Relaxed structures from a DFT study of an N vacancy near the interface of Si4O5N2 on Si(001)

They can include metastable forms and reference structures, such as a clean host or a free molecule. Learned potentials proposed many of the starting structures, and made any amorphous part.

A periodic cell (H6N21O54Si154, charge +1), relaxed in r2SCAN:
235
Lattice="11.5491 0 0 0 11.5491 0 -0.5436 -0.5228 28.8671" pbc="T T T"
O 10.94 7.29 0.173
O 0.376 11.341 0.238
O 3.29 11.3 0.257
Si 10.282 11.4 0.471
Si 2.198 3.552 0.631
Si 9.311 3.839 0.574
O 5.138 5.983 0.575
Si 4.593 7.502 0.596
Si 4.922 11.229 0.613
Si 5.201 3.267 0.825
Si 9.501 7.449 1.025
Si 2.29 7.588 0.983
Si 1.829 11.343 1.067
O 5.614 8.077 1.722
Si 9.563 1.775 1.789
Si 5.471 5.219 2.037
Si 1.798 5.522 1.994
Si 9.553 9.583 1.96
Si 5.481 1.434 2.117
Si 1.831 1.812 2.195
Si 9.37 5.508 2.232
Si 1.814 9.422 2.341
Si 5.535 9.64 2.255
Si 7.584 1.706 3.244
Si 11.355 1.842 3.391
Si 7.383 5.6 3.416
Si 11.409 5.551 3.411
Si 7.608 9.644 3.379
Si 3.643 5.544 3.493
Si 11.346 9.447 3.501
Si 3.685 1.703 3.606
Si 3.687 9.54 3.705
Si 7.492 3.636 4.721
Si 7.49 7.604 4.7
Si 7.581 -0.075 4.807
Si 11.38 3.69 4.838
Si 11.355 7.489 4.799
Si 11.368 11.438 4.771
Si 3.694 3.666 4.897
Si 3.692 7.497 4.859
Si 3.644 11.423 5.024
Si 9.415 3.69 6.145
Si 9.406 7.526 6.124
Si 1.743 3.669 6.222
Si 5.638 3.66 6.201
Si 1.732 7.524 6.176
Si 5.632 7.55 6.175
Si 1.674 11.422 6.238
Si 5.654 11.418 6.207
Si 9.479 11.433 6.179
Si 5.644 5.617 7.539
Si 9.417 5.62 7.526
Si 1.708 9.466 7.525
Si 5.613 9.476 7.542
Si 9.443 9.471 7.5
Si 1.726 1.769 7.599
Si 5.622 1.758 7.582
Si 9.455 1.785 7.557
Si 1.743 5.617 7.564
Si 3.678 1.748 8.913
Si 7.536 1.754 8.931
Si 11.365 1.772 8.946
Si 3.695 5.627 8.905
Si 7.531 5.624 8.936
Si 11.352 5.624 8.913
Si 3.646 9.491 8.863
Si 7.536 9.485 8.899
Si 11.356 9.479 8.894
Si 3.659 7.591 10.245
Si -0.176 -0.166 10.303
Si 3.658 -0.172 10.277
Si 7.523 -0.164 10.31
Si -0.175 3.69 10.284
Si 3.683 3.673 10.253
Si 7.52 3.677 10.266
Si -0.175 7.581 10.262
Si 7.53 7.577 10.269
Si 9.436 3.643 11.609
Si 1.77 3.657 11.629
Si 5.597 3.684 11.622
Si 1.746 7.558 11.646
Si 9.462 7.604 11.62
Si 5.582 7.658 11.601
Si 1.762 -0.172 11.681
Si 5.565 -0.162 11.655
Si 9.455 -0.157 11.675
Si 9.479 5.613 12.836
Si 5.536 5.695 12.842
Si 5.562 1.757 13.012
Si 9.442 1.76 13.049
Si 1.754 5.587 12.956
Si 1.746 1.755 13.054
Si 1.802 9.461 13.074
Si 5.615 9.522 13.105
Si 9.448 9.493 13.068
Si 7.515 5.776 14.039
Si -0.215 5.441 14.245
Si 3.692 5.674 14.305
Si -0.185 1.712 14.436
Si 7.48 1.726 14.378
Si 3.673 1.813 14.435
Si -0.154 9.421 14.396
Si 3.712 9.461 14.522
Si 7.556 9.624 14.511
Si 7.327 3.861 15.284
Si -0.127 7.366 15.527
Si 7.527 7.549 15.59
Si 3.609 3.81 15.745
Si -0.184 -0.233 15.807
Si 3.736 -0.101 15.818
Si -0.265 3.616 15.832
Si 3.731 7.477 15.87
Si 7.622 -0.014 16.055
Si 9.066 3.86 16.748
Si 5.62 4.449 16.797
Si 9.485 7.084 16.773
Si 5.776 6.802 16.948
Si 1.683 6.885 16.93
Si 1.747 0.175 17.026
H 1.733 1.674 17.049
Si 1.699 4.377 17.062
Si 5.583 -0.042 17.312
N 9.28 5.429 17.419
Si 9.681 -0.035 17.474
O 8.303 2.761 17.783
O 1.372 7.847 18.239
O 5.366 10.115 18.225
O 6.038 3.959 18.347
N 5.653 1.345 18.434
N 9.769 7.635 18.418
O 10.239 1.121 18.538
O 6.272 6.978 18.515
O 9.48 10.24 18.467
Si 6.9 2.607 18.605
O 1.971 3.721 18.555
Si 9.696 6.008 18.95
Si 1.84 -0.05 19.363
Si 9.389 8.94 19.419
O 11.124 5.442 19.471
N 3.557 -0.1 19.626
O 3.415 8.671 19.585
Si 4.426 9.944 19.562
Si 1.805 8.378 19.695
Si 4.538 1.324 19.789
Si 7.133 7.072 19.882
Si 10.864 1.328 20.038
N 1.042 1.492 19.959
Si 1.919 3.044 20.029
N 7.799 8.672 20.016
O 7.397 2.341 20.117
N 8.481 5.934 20.137
N 1.183 9.994 20.072
N 3.483 2.533 20.569
O 1.354 7.106 20.692
O 7.562 -0.284 20.8
Si 0.447 5.704 20.819
O 10.363 9.029 20.773
O 5.414 9.711 20.829
O 10.601 0.004 20.924
O 10.14 2.509 20.899
O 1.324 4.298 20.984
H 6.154 6.851 20.951
Si 7.021 9.764 21.056
Si 7.041 1.199 21.232
Si -0.113 10.199 21.185
N 5.364 1.16 21.348
Si 9.018 5.65 21.733
N 10.75 5.877 22.038
H 2.89 0.542 22.095
Si 3.877 1.625 22.066
O 8.628 4.167 22.249
Si 9.246 2.674 22.262
O 7.984 1.663 22.463
O 8.121 6.706 22.596
O 7.341 9.3 22.605
O 0.509 10.37 22.695
Si 7.256 7.851 23.302
O 5.647 7.493 23.359
O 3.955 2.062 23.644
O 10.163 2.433 23.567
H 1.245 4.719 23.732
Si 10.969 6.169 23.718
O 10.817 7.752 24.094
Si 0.994 10.912 24.165
N 0.875 5.47 24.301
O 3.323 8.156 24.338
O 2.499 -0.044 24.355
H 7.132 4.314 24.389
O 9.652 5.56 24.476
O 0.034 0.552 24.677
Si 4.746 7.496 24.676
Si 3.568 1.058 24.899
Si 10.443 1.659 24.951
N 7.731 7.743 24.954
N 0.913 9.502 25.149
N 7.128 4.936 25.185
Si 8.387 6.083 25.334
O 4.882 0.248 25.417
Si 10.938 8.758 25.362
O 9.774 9.877 25.42
O 4.68 6.105 25.47
Si 2.237 8.527 25.532
O 9.157 0.879 25.575
O 10.906 2.788 26
Si 1.369 5.56 25.954
N 7.204 10.508 25.971
O 3.023 1.963 26.123
Si 6.961 8.811 26.06
Si 5.783 5.105 26.216
O 1.864 7.093 26.175
Si 8.864 10.97 26.212
O 2.516 4.497 26.378
Si 5.908 -0.075 26.642
O 3.13 9.398 26.55
O 10.935 7.934 26.747
N 5.107 3.648 26.785
N 8.887 6.224 26.946
Si 3.405 3.287 27.012
N 0.022 5.271 26.992
Si 4.569 9.05 27.162
O 6.489 1.282 27.283
Si -0.397 3.632 27.349
Si 10.49 6.529 27.438
O 6.342 5.955 27.478
O 7.286 8.345 27.575
O 9.154 10.947 27.809
Si 6.093 2.734 27.935
N 5.146 10.503 27.876
Si 7.641 6.777 27.992
O 0.751 2.838 28.149
O 4.41 7.763 28.08
O 7.473 3.409 28.431
O 9.932 3.669 28.375
H 1.237 7.3 28.488
N 3.202 2.978 28.718

A periodic cell (H6N21O54Si154, charge +1), relaxed in r2SCAN:
235
Lattice="11.5491 0 0 0 11.5491 0 -0.5436 -0.5228 28.8671" pbc="T T T"
O 10.883 7.377 0.131
O 3.433 10.936 0.266
O 0.426 11.284 0.296
Si 9.299 3.889 0.545
Si 10.321 11.417 0.513
Si 2.215 3.548 0.606
O 5.105 6.093 0.553
Si 4.506 7.588 0.673
Si 5.236 3.347 0.779
Si 9.405 7.573 0.896
Si 5.217 11.361 0.874
Si 2.223 7.542 1.069
Si 1.859 11.218 1.119
O 5.603 8.139 1.747
Si 9.605 1.824 1.783
Si 5.461 5.296 1.996
Si 1.755 5.474 2.028
Si 9.575 9.613 1.996
Si 1.919 1.766 2.146
Si 9.303 5.614 2.142
Si 5.518 1.636 2.239
Si 1.821 9.363 2.449
Si 5.624 9.643 2.408
Si 7.659 1.745 3.294
Si 11.414 1.832 3.362
Si 7.371 5.636 3.405
Si 11.337 5.572 3.379
Si 3.635 5.56 3.483
Si 7.686 9.637 3.48
Si 11.338 9.455 3.559
Si 3.683 1.74 3.668
Si 3.714 9.55 3.774
Si 7.516 3.682 4.735
Si 11.383 3.701 4.807
Si 11.353 7.478 4.819
Si 7.518 7.592 4.753
Si 11.379 11.46 4.793
Si 7.604 -0.044 4.851
Si 3.694 3.712 4.927
Si 3.704 7.491 4.89
Si 3.662 11.446 5.068
Si 5.674 -0.113 6.243
Si 9.5 -0.093 6.214
Si 1.732 3.707 6.226
Si 5.654 3.678 6.212
Si 9.438 3.698 6.154
Si 1.734 7.53 6.192
Si 9.426 7.519 6.168
Si 5.645 7.553 6.205
Si 1.68 -0.107 6.262
Si 1.713 9.476 7.537
Si 9.456 9.481 7.52
Si 1.727 1.799 7.606
Si 5.633 1.781 7.603
Si 9.463 1.805 7.583
Si 1.747 5.633 7.59
Si 5.657 5.622 7.564
Si 9.442 5.615 7.555
Si 5.622 9.485 7.564
Si 3.68 1.766 8.921
Si 3.704 5.633 8.923
Si 11.366 5.633 8.945
Si 3.651 9.5 8.876
Si 7.547 9.491 8.916
Si 11.366 9.489 8.913
Si 7.543 1.766 8.952
Si 11.375 1.789 8.965
Si 7.546 5.623 8.954
Si -0.168 -0.155 10.316
Si 3.66 -0.159 10.282
Si 7.529 -0.156 10.324
Si -0.165 3.698 10.309
Si 3.689 3.682 10.27
Si 7.527 3.683 10.289
Si -0.167 7.592 10.282
Si 3.666 7.599 10.257
Si 7.541 7.581 10.282
Si 9.443 3.646 11.627
Si 1.779 3.662 11.648
Si 5.601 3.688 11.638
Si 9.469 7.609 11.635
Si 5.589 7.662 11.61
Si 1.768 -0.165 11.691
Si 5.566 -0.156 11.662
Si 9.461 -0.151 11.686
Si 1.755 7.563 11.661
Si 9.485 5.617 12.848
Si 5.538 5.7 12.852
Si 5.564 1.76 13.021
Si 1.76 5.592 12.969
Si 1.75 1.758 13.067
Si 9.447 1.762 13.062
Si 1.808 9.466 13.083
Si 5.618 9.527 13.111
Si 9.452 9.498 13.078
Si 7.518 5.779 14.045
Si -0.21 5.439 14.255
Si 3.696 5.677 14.316
Si -0.18 1.71 14.446
Si 7.481 1.725 14.384
Si 3.676 1.813 14.444
Si -0.149 9.422 14.401
Si 3.715 9.461 14.53
Si 7.557 9.629 14.516
Si 7.326 3.861 15.284
Si -0.124 7.365 15.53
Si 7.527 7.553 15.593
Si -0.184 -0.236 15.812
Si 3.734 -0.101 15.822
Si -0.262 3.613 15.841
Si 3.611 3.809 15.751
Si 3.731 7.477 15.88
Si 7.62 -0.013 16.06
Si 9.065 3.857 16.746
Si 5.622 4.446 16.801
Si 9.486 7.084 16.773
Si 5.777 6.798 16.948
Si 1.681 6.88 16.936
Si 1.745 0.173 17.03
H 1.731 1.672 17.043
Si 1.704 4.37 17.075
Si 5.578 -0.045 17.315
N 9.284 5.428 17.407
Si 9.679 -0.037 17.477
O 8.298 2.759 17.774
O 1.36 7.843 18.236
O 5.358 10.107 18.215
O 6.039 3.954 18.348
N 5.646 1.343 18.43
N 9.771 7.63 18.413
O 10.239 1.131 18.522
O 6.274 6.965 18.509
O 9.471 10.234 18.46
Si 6.898 2.598 18.605
O 1.988 3.703 18.558
Si 9.698 6.001 18.943
Si 1.838 -0.057 19.367
Si 9.379 8.933 19.416
O 11.13 5.432 19.453
N 3.553 -0.109 19.62
O 3.405 8.663 19.57
Si 4.421 9.934 19.556
Si 1.796 8.372 19.694
Si 4.536 1.314 19.793
Si 7.132 7.05 19.883
Si 10.859 1.33 20.029
N 1.04 1.485 19.959
Si 1.925 3.033 20.039
N 7.792 8.653 20.007
O 7.406 2.313 20.107
N 8.482 5.911 20.121
N 1.176 9.989 20.063
N 3.485 2.516 20.586
O 1.347 7.097 20.686
O 7.559 -0.314 20.79
Si 0.441 5.692 20.809
O 10.358 9.021 20.763
O 5.406 9.695 20.817
O 10.571 -0.008 20.879
O 10.147 2.501 20.908
H 6.145 6.821 20.939
O 1.33 4.294 20.978
Si 7.012 9.736 21.059
Si 7.048 1.171 21.223
Si -0.129 10.203 21.166
N 5.37 1.138 21.339
Si 9.009 5.629 21.725
N 10.747 5.85 22.026
H 2.899 0.517 22.104
Si 3.893 1.592 22.08
O 8.619 4.146 22.24
Si 9.24 2.658 22.269
O 7.985 1.636 22.454
O 8.103 6.68 22.566
O 7.322 9.27 22.597
O 0.492 10.43 22.661
Si 7.23 7.816 23.305
O 5.637 7.431 23.351
O 10.133 2.412 23.588
O 4.009 1.997 23.664
H 1.473 5.032 23.679
Si 10.956 6.162 23.707
O 10.727 7.75 24.023
Si 0.962 10.916 24.153
N 0.882 5.537 24.327
O 2.466 -0.038 24.367
H 7.081 4.345 24.375
O 3.274 8.157 24.357
O 9.678 5.506 24.485
O 0.001 0.541 24.705
Si 4.729 7.516 24.683
Si 3.581 1.011 24.921
N 7.823 7.727 24.908
Si 10.406 1.644 24.976
N 0.852 9.466 25.057
N 7.124 4.944 25.189
Si 8.396 6.085 25.294
Si 10.879 8.748 25.291
O 4.608 6.042 25.368
O 9.749 9.891 25.418
O 4.854 0.158 25.479
Si 2.197 8.547 25.513
O 9.121 0.867 25.616
O 5.413 8.552 25.758
O 10.868 2.779 26.025
Si 1.375 5.613 25.979
O 3.05 1.958 26.127
Si 7.017 8.671 26.143
Si 5.743 5.166 26.171
N 7.224 10.415 26.176
O 1.89 7.137 26.264
Si 8.856 10.952 26.262
O 2.49 4.506 26.392
O 2.873 9.609 26.548
Si 5.895 -0.147 26.698
O 10.918 7.923 26.679
N 5.112 3.678 26.768
N 8.844 6.246 26.931
Si 3.416 3.308 26.983
N 0.008 5.295 26.991
O 6.478 1.264 27.257
Si -0.396 3.652 27.342
O 6.254 6.075 27.432
Si 10.444 6.546 27.402
Si 7.542 7.038 27.781
Si 3.738 9.566 27.848
O 9.245 10.938 27.846
Si 6.11 2.736 27.866
N 5.05 10.648 28.033
O 0.753 2.844 28.14
O 4.091 8.054 28.249
O 7.498 3.394 28.364
O 9.964 3.715 28.408
H 1.191 7.338 28.58
N 3.217 3.003 28.703

A periodic cell (H6N21O54Si154, net moment 1 μB), relaxed in r2SCAN:
235
Lattice="11.5491 0 0 0 11.5491 0 -0.5436 -0.5228 28.8671" pbc="T T T"
O 10.898 7.36 0.19
O 0.181 11.293 0.273
Si 10.096 11.393 0.516
Si 2.215 3.531 0.605
Si 9.3 3.857 0.574
O 5.028 6.138 0.552
Si 4.465 7.654 0.723
Si 5.254 3.313 0.783
Si 6.129 11.323 0.796
Si 9.439 7.497 1.008
Si 1.681 11.218 0.959
Si 2.188 7.543 1.105
Si 9.539 1.807 1.824
O 5.606 8.12 1.801
Si 5.433 5.305 1.96
Si 1.754 5.458 2.036
Si 9.491 9.584 2.035
Si 1.877 1.718 2.092
Si 5.606 1.555 2.201
Si 9.319 5.546 2.217
Si 1.758 9.419 2.394
Si 5.664 9.668 2.366
Si 11.402 1.823 3.35
Si 7.64 1.813 3.357
Si 11.358 5.54 3.418
Si 7.344 5.64 3.413
Si 3.634 5.548 3.483
Si 3.7 1.694 3.57
Si 11.306 9.459 3.554
Si 7.656 9.622 3.553
Si 3.689 9.584 3.679
Si 7.516 3.716 4.785
Si 11.385 3.672 4.828
Si 3.697 7.522 4.836
Si 11.347 7.48 4.817
Si 7.507 7.581 4.787
Si 11.365 11.459 4.792
Si 7.605 -0.019 4.869
Si 3.699 3.662 4.876
Si 3.659 11.444 5.027
Si 1.684 -0.111 6.241
Si 5.659 -0.109 6.232
Si 9.498 -0.084 6.229
Si 1.752 3.684 6.213
Si 5.63 3.674 6.214
Si 9.445 3.714 6.182
Si 1.741 7.538 6.171
Si 9.427 7.514 6.181
Si 5.614 7.557 6.2
Si 1.715 9.478 7.527
Si 9.455 9.484 7.524
Si 1.733 1.787 7.603
Si 5.623 1.778 7.604
Si 9.462 1.812 7.598
Si 1.755 5.629 7.566
Si 5.629 5.624 7.559
Si 9.452 5.623 7.578
Si 5.613 9.49 7.558
Si 3.678 1.764 8.929
Si -0.166 5.638 8.946
Si 3.692 5.636 8.928
Si 7.532 5.627 8.947
Si 3.647 9.504 8.876
Si 7.539 9.495 8.913
Si 11.37 9.492 8.91
Si -0.168 1.791 8.967
Si 7.535 1.768 8.955
Si -0.165 -0.152 10.317
Si 3.659 -0.16 10.29
Si 7.525 -0.155 10.326
Si -0.156 3.703 10.31
Si 3.684 3.684 10.274
Si 7.52 3.689 10.288
Si -0.158 7.597 10.283
Si 3.661 7.605 10.26
Si 7.534 7.584 10.279
Si 5.597 3.694 11.642
Si 9.444 3.654 11.621
Si 9.468 7.613 11.628
Si 5.586 7.667 11.612
Si 1.768 -0.162 11.698
Si 5.566 -0.153 11.669
Si 9.461 -0.147 11.685
Si 1.78 3.666 11.657
Si 1.756 7.572 11.669
Si 9.486 5.624 12.846
Si 5.537 5.707 12.858
Si 5.564 1.765 13.028
Si 1.762 5.599 12.976
Si 1.752 1.762 13.073
Si 9.448 1.769 13.059
Si 1.808 9.473 13.093
Si 5.618 9.53 13.118
Si 9.453 9.501 13.077
Si 7.519 5.786 14.046
Si -0.209 5.451 14.256
Si 3.697 5.686 14.326
Si -0.18 1.717 14.447
Si 7.485 1.733 14.387
Si -0.151 9.431 14.408
Si 3.676 1.818 14.452
Si 3.717 9.467 14.54
Si 7.561 9.631 14.52
Si 7.331 3.87 15.289
Si -0.121 7.375 15.537
Si 7.532 7.556 15.6
Si -0.184 -0.225 15.82
Si 3.733 -0.096 15.832
Si -0.261 3.623 15.837
Si 3.612 3.816 15.76
Si 3.735 7.484 15.893
Si 7.625 -0.008 16.063
Si 9.072 3.867 16.749
Si 5.626 4.452 16.806
Si 9.491 7.088 16.782
Si 1.682 6.895 16.949
Si 1.744 0.172 17.046
Si 5.785 6.803 16.961
H 1.732 1.671 17.064
Si 1.699 4.383 17.074
Si 5.584 -0.04 17.316
N 9.3 5.432 17.42
Si 9.682 -0.026 17.489
O 8.305 2.763 17.773
O 5.368 10.114 18.22
O 1.361 7.856 18.253
N 5.654 1.349 18.428
O 6.047 3.959 18.352
N 9.781 7.636 18.42
O 10.238 1.138 18.542
O 6.293 6.961 18.519
O 9.483 10.24 18.467
Si 6.907 2.603 18.605
O 1.964 3.713 18.557
Si 9.714 6.009 18.955
Si 1.84 -0.053 19.386
Si 9.388 8.939 19.424
O 11.144 5.448 19.477
N 3.56 -0.1 19.618
O 3.414 8.674 19.572
Si 4.43 9.943 19.561
Si 1.807 8.382 19.712
Si 4.54 1.325 19.787
Si 7.15 7.053 19.896
Si 10.86 1.331 20.05
N 1.04 1.49 19.972
Si 1.92 3.042 20.037
N 7.799 8.662 20.008
O 7.418 2.32 20.105
N 8.504 5.917 20.135
N 1.188 9.995 20.099
N 3.486 2.531 20.561
O 1.369 7.105 20.702
O 7.559 -0.3 20.795
Si 0.457 5.705 20.835
O 10.366 9.021 20.771
O 5.415 9.706 20.822
O 10.576 -0.01 20.892
O 10.154 2.499 20.937
O 1.339 4.301 20.987
H 6.163 6.824 20.951
Si 7.022 9.745 21.066
Si 7.048 1.186 21.227
Si -0.127 10.202 21.198
N 5.37 1.167 21.337
Si 9.043 5.64 21.741
H 2.92 0.525 22.084
Si 3.884 1.626 22.065
N 10.774 5.878 22.057
Si 9.244 2.663 22.298
O 8.645 4.16 22.255
O 7.975 1.654 22.461
O 8.147 6.703 22.563
O 7.345 9.276 22.596
O 0.456 10.42 22.706
O 5.671 7.421 23.344
Si 7.257 7.815 23.302
O 3.939 2.091 23.627
O 10.113 2.403 23.624
H 1.487 5.056 23.718
Si 10.973 6.202 23.748
O 10.773 7.79 24.084
Si 0.934 10.937 24.193
O 2.411 0.049 24.324
H 7.096 4.392 24.395
N 0.89 5.557 24.362
O 3.397 8.191 24.378
O 9.676 5.563 24.507
O -0.048 0.537 24.755
Si 4.893 7.646 24.772
Si 3.503 1.109 24.89
N 7.811 7.754 24.923
Si 10.351 1.635 25.026
N 0.902 9.503 25.131
N 7.147 4.959 25.231
Si 8.397 6.128 25.338
O 4.776 0.264 25.421
Si 10.914 8.782 25.368
O 4.713 6.188 25.519
Si 2.298 8.589 25.52
O 9.74 9.889 25.483
O 9.064 0.846 25.631
Si 6.747 8.735 25.934
Si 1.39 5.663 26.016
N 7.071 10.461 25.973
O 2.963 2.045 26.091
O 10.79 2.787 26.069
Si 5.771 5.156 26.23
Si 8.728 10.92 26.242
O 1.915 7.189 26.262
O 2.525 4.584 26.439
O 3.154 9.606 26.431
Si 5.805 -0.086 26.629
O 10.946 7.951 26.749
N 5.104 3.663 26.753
Si 3.406 3.338 27.002
N 0.008 5.32 27.008
N 8.857 6.277 26.969
O 6.481 1.284 27.183
Si -0.407 3.675 27.365
Si 10.457 6.573 27.454
O 7.056 8.321 27.491
O 6.323 5.883 27.577
Si 6.116 2.727 27.857
O 8.967 10.909 27.86
Si 7.568 6.84 27.971
Si 3.591 9.75 27.951
N 4.972 10.768 28.008
O 0.777 2.874 28.112
O 7.525 3.348 28.362
O 4.006 8.24 28.401
O 9.99 3.733 28.476
H 1.208 7.275 28.587
N 3.225 2.983 28.711
O 2.349 10.419 28.754

A periodic cell (H6N21O54Si154, charge -1), relaxed in r2SCAN:
235
Lattice="11.5491 0 0 0 11.5491 0 -0.5436 -0.5228 28.8671" pbc="T T T"
O 10.9 7.368 0.199
O 0.192 11.291 0.287
Si 10.094 11.388 0.511
Si 2.214 3.518 0.62
Si 9.29 3.842 0.583
O 5.038 6.136 0.571
Si 4.492 7.663 0.745
Si 6.449 11.282 0.707
Si 5.252 3.239 0.801
Si 9.44 7.507 1.023
Si 1.692 11.219 0.972
Si 2.209 7.546 1.12
Si 9.51 1.785 1.823
O 5.621 8.145 1.817
Si 5.43 5.266 1.956
Si 1.759 5.457 2.041
Si 9.469 9.603 2.035
Si 1.875 1.715 2.115
Si 5.596 1.418 2.162
Si 9.316 5.544 2.218
Si 5.666 9.745 2.297
Si 1.766 9.42 2.408
Si 7.598 1.812 3.341
Si 11.385 1.823 3.343
Si 11.357 5.539 3.42
Si 7.337 5.635 3.414
Si 3.638 5.537 3.489
Si 11.299 9.456 3.542
Si 7.627 9.637 3.544
Si 3.724 1.693 3.562
Si 3.72 9.583 3.659
Si 7.505 3.706 4.78
Si 11.378 3.667 4.827
Si 3.695 7.527 4.826
Si 11.342 7.483 4.815
Si 7.495 7.591 4.774
Si 11.361 11.456 4.787
Si 7.603 -0.012 4.866
Si 3.69 3.65 4.878
Si 3.65 11.438 5.017
Si 5.652 -0.11 6.223
Si 9.493 -0.083 6.224
Si 1.746 3.682 6.213
Si 5.622 3.674 6.214
Si 9.435 3.713 6.177
Si 1.741 7.532 6.165
Si 9.416 7.514 6.17
Si 5.608 7.553 6.195
Si 1.681 11.433 6.236
Si 1.709 9.474 7.522
Si 9.45 9.483 7.517
Si 1.728 1.782 7.599
Si 5.617 1.774 7.6
Si 9.461 1.811 7.596
Si 1.747 5.627 7.564
Si 5.622 5.623 7.557
Si 9.445 5.623 7.572
Si 5.608 9.489 7.551
Si 3.673 1.762 8.926
Si 3.685 5.635 8.926
Si 7.527 5.625 8.943
Si 11.375 5.636 8.944
Si 3.642 9.501 8.871
Si 7.534 9.492 8.907
Si 11.365 9.488 8.905
Si 7.531 1.765 8.951
Si 11.378 1.79 8.966
Si -0.169 -0.157 10.314
Si 3.655 -0.163 10.286
Si 7.521 -0.158 10.322
Si -0.16 3.701 10.309
Si 3.679 3.682 10.271
Si 7.516 3.687 10.285
Si -0.164 7.594 10.281
Si 3.655 7.603 10.257
Si 7.53 7.582 10.275
Si 5.594 3.691 11.64
Si 9.44 3.65 11.62
Si 9.464 7.61 11.626
Si 5.582 7.664 11.61
Si 1.765 -0.166 11.695
Si 5.562 -0.157 11.666
Si 9.457 -0.151 11.682
Si 1.776 3.664 11.655
Si 1.751 7.57 11.667
Si 9.483 5.621 12.845
Si 5.535 5.704 12.856
Si 5.561 1.761 13.025
Si 1.761 5.597 12.975
Si 1.75 1.758 13.07
Si 9.445 1.765 13.057
Si 1.806 9.47 13.092
Si 5.615 9.526 13.116
Si 9.45 9.498 13.076
Si 7.517 5.783 14.046
Si -0.212 5.449 14.255
Si 3.696 5.682 14.325
Si -0.182 1.713 14.446
Si 7.482 1.73 14.387
Si -0.153 9.427 14.407
Si 3.674 1.814 14.451
Si 3.715 9.462 14.539
Si 7.559 9.626 14.519
Si 7.331 3.866 15.29
Si -0.122 7.372 15.538
Si 7.533 7.552 15.601
Si -0.185 -0.229 15.82
Si 3.733 -0.1 15.831
Si -0.261 3.619 15.836
Si 3.612 3.812 15.759
Si 3.736 7.48 15.894
Si 7.625 -0.013 16.062
Si 9.073 3.864 16.749
Si 5.625 4.447 16.807
Si 9.492 7.085 16.784
Si 1.683 6.891 16.948
Si 1.744 0.166 17.046
Si 5.786 6.799 16.963
H 1.732 1.665 17.069
Si 1.699 4.379 17.073
Si 5.584 -0.045 17.314
N 9.302 5.428 17.422
Si 9.682 -0.031 17.488
O 8.307 2.76 17.774
O 5.369 10.109 18.219
O 1.363 7.852 18.255
N 5.655 1.344 18.428
O 6.048 3.953 18.354
N 9.784 7.632 18.423
O 10.239 1.133 18.542
O 6.296 6.955 18.522
O 9.485 10.236 18.469
Si 6.908 2.597 18.606
O 1.964 3.708 18.557
Si 9.718 6.005 18.958
Si 1.842 -0.06 19.386
Si 9.391 8.934 19.427
O 11.148 5.445 19.48
N 3.563 -0.106 19.617
O 3.416 8.669 19.572
Si 4.433 9.938 19.562
Si 1.808 8.376 19.714
Si 4.543 1.32 19.788
Si 7.154 7.047 19.9
Si 10.863 1.326 20.05
N 1.043 1.484 19.971
Si 1.923 3.036 20.036
N 7.801 8.658 20.009
O 7.421 2.312 20.104
N 8.507 5.912 20.137
N 1.19 9.99 20.101
N 3.488 2.526 20.559
O 1.371 7.099 20.703
O 7.56 -0.306 20.796
Si 0.458 5.699 20.842
O 10.369 9.018 20.773
O 5.417 9.701 20.821
O 10.579 -0.015 20.891
O 10.157 2.495 20.933
O 1.34 4.293 20.987
H 6.163 6.818 20.951
Si 7.024 9.738 21.071
Si 7.052 1.18 21.23
Si -0.123 10.198 21.205
N 5.373 1.165 21.336
Si 9.044 5.637 21.747
H 2.925 0.52 22.078
Si 3.886 1.623 22.067
N 10.775 5.867 22.062
O 8.643 4.153 22.249
Si 9.251 2.661 22.299
O 7.984 1.648 22.459
O 8.142 6.703 22.554
O 7.348 9.27 22.597
O 0.462 10.418 22.707
Si 7.258 7.81 23.312
O 5.672 7.422 23.357
O 3.936 2.094 23.623
O 10.13 2.41 23.617
H 1.405 4.909 23.764
Si 10.977 6.189 23.757
O 10.799 7.776 24.087
Si 0.946 10.934 24.199
O 2.423 0.046 24.316
H 7.091 4.384 24.418
N 0.893 5.539 24.366
O 3.412 8.21 24.404
O 9.666 5.559 24.499
O -0.028 0.548 24.745
Si 4.904 7.655 24.795
Si 3.518 1.101 24.891
N 7.823 7.751 24.924
Si 10.368 1.641 25.024
N 0.913 9.503 25.134
N 7.143 4.961 25.246
O 4.797 0.251 25.385
Si 8.398 6.124 25.351
Si 10.926 8.779 25.366
O 9.756 9.89 25.443
O 4.718 6.196 25.538
O 9.079 0.847 25.605
Si 2.31 8.597 25.551
Si 6.765 8.743 25.94
Si 1.391 5.654 26.025
N 7.098 10.462 25.952
O 2.981 2.035 26.093
O 10.807 2.794 26.063
Si 8.751 10.92 26.223
Si 5.769 5.158 26.254
O 1.908 7.181 26.254
O 2.519 4.567 26.442
O 3.141 9.61 26.474
Si 5.819 -0.09 26.613
O 10.943 7.953 26.749
N 5.1 3.669 26.773
Si 3.409 3.328 27.019
N 0.008 5.318 27.02
N 8.863 6.273 26.977
O 6.498 1.304 27.113
Si -0.408 3.673 27.376
Si 10.461 6.576 27.466
O 7.079 8.323 27.489
O 6.329 5.891 27.593
O 9.037 10.906 27.823
Si 6.112 2.703 27.863
Si 7.577 6.844 27.985
Si 3.633 9.778 27.987
N 5.014 10.77 27.98
O 0.774 2.872 28.122
O 7.51 3.346 28.376
O 4.015 8.245 28.416
O 9.975 3.716 28.47
H 1.221 7.265 28.6
N 3.223 2.964 28.721
O 2.379 10.442 28.785
